Relaxed surfaces of CrFeGaO4 (P4122)

Miller indices refer to the conventional cell with roughly a = 5.9 Å, c = 8.4 Å. A slab's termination, or an adsorbate's site, needn't be the most stable one. Unless it was free, the lattice is the bulk crystal's, which may come from another functional.

A (110) slab with O2H added as an adsorbate (8 Cr, 8 Fe, 8 Ga, 1 H and 34 O atoms, net moment 1 μB), relaxed in r2SCAN+U with the first 15 atoms held:
59
Lattice="8.2609 0 0 0 8.4065 0 0 0 22.7892" pbc="T T F"
Ga 3.166 0.026 5.668
O 1.91 1.167 6.905
O 4.194 7.25 6.911
O 6.318 0.971 7.028
O 4.045 3.264 7.023
O 2.13 5.131 7.027
O 8.194 7.45 6.974
Fe 0.007 1.044 7.056
Cr 2.069 3.171 7.134
Cr 4.108 5.236 7.134
Fe 6.246 7.384 7.128
O 0.13 2.954 7.175
O 6.017 5.458 7.173
Ga 5.211 2.158 7.969
Ga 0.986 6.264 7.966
O 1.991 3.15 9.041
Fe 2.085 1.01 9.074
O 4.147 1.103 9.126
Cr 8.247 3.121 9.086
O 6.267 3.262 9.072
O 4.19 5.245 9.051
O 8.173 5.156 9.101
Cr 6.184 5.257 9.104
O 2.027 7.329 9.118
O 6.191 7.281 9.111
Fe 4.071 7.4 9.055
O 0.007 1.142 9.178
Ga 3.07 4.214 10.126
Ga 7.252 8.39 10.187
O 0.039 3.212 11.128
O 2.005 5.348 11.085
O 6.212 5.307 11.132
O 2.135 0.959 11.23
O 6.127 1.041 11.224
Cr 4.118 1.053 11.177
O 4.12 3.085 11.153
Fe 6.223 3.175 11.219
Fe 8.238 5.246 11.211
O 0.065 7.283 11.213
Cr 2.067 7.333 11.172
O 4.057 7.459 11.196
Ga 1.071 2.09 12.33
Ga 5.12 6.379 12.332
O 4.29 1.262 13.103
O 1.963 7.111 13.052
Cr 6.221 1.027 13.151
O 8.191 0.956 13.222
Fe 4.109 3.199 13.156
O 0.081 5.313 13.158
O 6.116 3.046 13.324
O 2.13 3.322 13.277
O 4.042 5.179 13.264
Fe 2.045 5.271 13.321
Cr 0.025 7.345 13.34
O 6.271 7.478 13.261
Ga 7.205 4.247 14.631
O 0.25 7.077 15.208
O 1.374 6.157 15.424
H 2.057 6.785 15.7

A (110) slab with O2H added as an adsorbate (8 Cr, 8 Fe, 8 Ga, 1 H and 34 O atoms, net moment 1 μB), relaxed in r2SCAN+U with the first 15 atoms held:
59
Lattice="8.2609 0 0 0 8.4065 0 0 0 22.7892" pbc="T T F"
Ga 3.166 0.026 5.668
O 1.91 1.167 6.905
O 4.194 7.25 6.911
O 6.318 0.971 7.028
O 4.045 3.264 7.023
O 2.13 5.131 7.027
O 8.194 7.45 6.974
Fe 0.007 1.044 7.056
Cr 2.069 3.171 7.134
Cr 4.108 5.236 7.134
Fe 6.246 7.384 7.128
O 0.13 2.954 7.175
O 6.017 5.458 7.173
Ga 5.211 2.158 7.969
Ga 0.986 6.264 7.966
O 1.993 3.164 9.047
Fe 2.089 1.015 9.067
O 4.151 1.099 9.121
Cr 8.251 3.124 9.088
O 6.271 3.262 9.07
O 4.184 5.242 9.057
O 8.18 5.159 9.111
Cr 6.184 5.256 9.105
O 2.033 7.318 9.113
O 6.193 7.279 9.109
Fe 4.074 7.395 9.056
O 0.012 1.144 9.174
Ga 3.065 4.22 10.149
Ga 7.256 8.391 10.179
O 0.045 3.212 11.132
O 6.206 5.305 11.126
O 2.142 0.972 11.207
Cr 4.125 1.046 11.17
O 6.133 1.039 11.219
O 4.129 3.082 11.151
Fe 6.232 3.17 11.213
Fe 8.219 5.246 11.227
O 2.026 5.344 11.178
O 0.064 7.289 11.209
Cr 2.068 7.36 11.16
O 4.067 7.456 11.196
Ga 1.088 2.079 12.336
Ga 5.14 6.381 12.335
O 1.951 7.212 13.045
Cr 6.23 1.022 13.143
O 4.301 1.244 13.097
O 0.065 5.323 13.139
O 8.19 0.96 13.227
Fe 4.115 3.171 13.15
O 6.121 3.037 13.319
O 2.151 3.284 13.283
O 4.074 5.175 13.275
Cr 0.045 7.358 13.33
O 6.283 7.481 13.266
Fe 2.09 5.313 13.354
Ga 7.218 4.212 14.608
O 0.339 7.014 15.197
O 1.478 6.09 15.34
H 2.165 6.717 15.609

A (110) slab (8 Cr, 8 Fe, 8 Ga and 32 O atoms), relaxed in r2SCAN+U with the first 15 atoms held:
56
Lattice="8.2609 0 0 0 8.4065 0 0 0 22.7892" pbc="T T F"
Ga 3.166 0.026 5.668
O 1.91 1.167 6.905
O 4.194 7.25 6.911
O 6.318 0.971 7.028
O 4.045 3.264 7.023
O 2.13 5.131 7.027
O 8.194 7.45 6.974
Fe 0.007 1.044 7.056
Cr 2.069 3.171 7.134
Cr 4.108 5.236 7.134
Fe 6.246 7.384 7.128
O 0.13 2.954 7.175
O 6.017 5.458 7.173
Ga 5.211 2.158 7.969
Ga 0.986 6.264 7.966
O 1.994 3.154 9.044
Fe 2.092 1.005 9.07
O 4.154 1.093 9.123
Cr 8.252 3.128 9.084
O 6.273 3.259 9.068
O 4.185 5.245 9.054
O 8.18 5.158 9.111
Cr 6.189 5.255 9.101
O 2.024 7.317 9.14
O 6.188 7.281 9.108
Fe 4.063 7.391 9.064
O 0.014 1.144 9.173
Ga 3.06 4.226 10.14
Ga 7.236 0 10.155
O 4.121 3.084 11.143
O 0.047 3.195 11.139
O 1.999 5.342 11.141
O 6.225 5.306 11.098
O 2.14 0.953 11.214
Cr 4.12 1.049 11.175
O 6.129 1.045 11.212
Fe 6.219 3.177 11.208
O 0.052 7.297 11.21
Cr 2.073 7.343 11.213
O 4.059 7.45 11.216
Fe 8.243 5.19 11.267
Ga 1.103 2.071 12.337
Ga 5.155 6.357 12.321
Cr 6.21 1.054 13.135
O 4.303 1.27 13.094
Fe 4.104 3.209 13.15
O 1.862 7.203 13.124
Cr 8.224 7.411 13.139
O 8.183 0.956 13.214
O 8.162 5.399 13.182
O 6.262 7.514 13.247
O 6.156 3.034 13.315
O 2.149 3.239 13.3
O 4.21 5.137 13.295
Fe 2.104 5.259 13.339
Ga 7.117 4.293 14.561
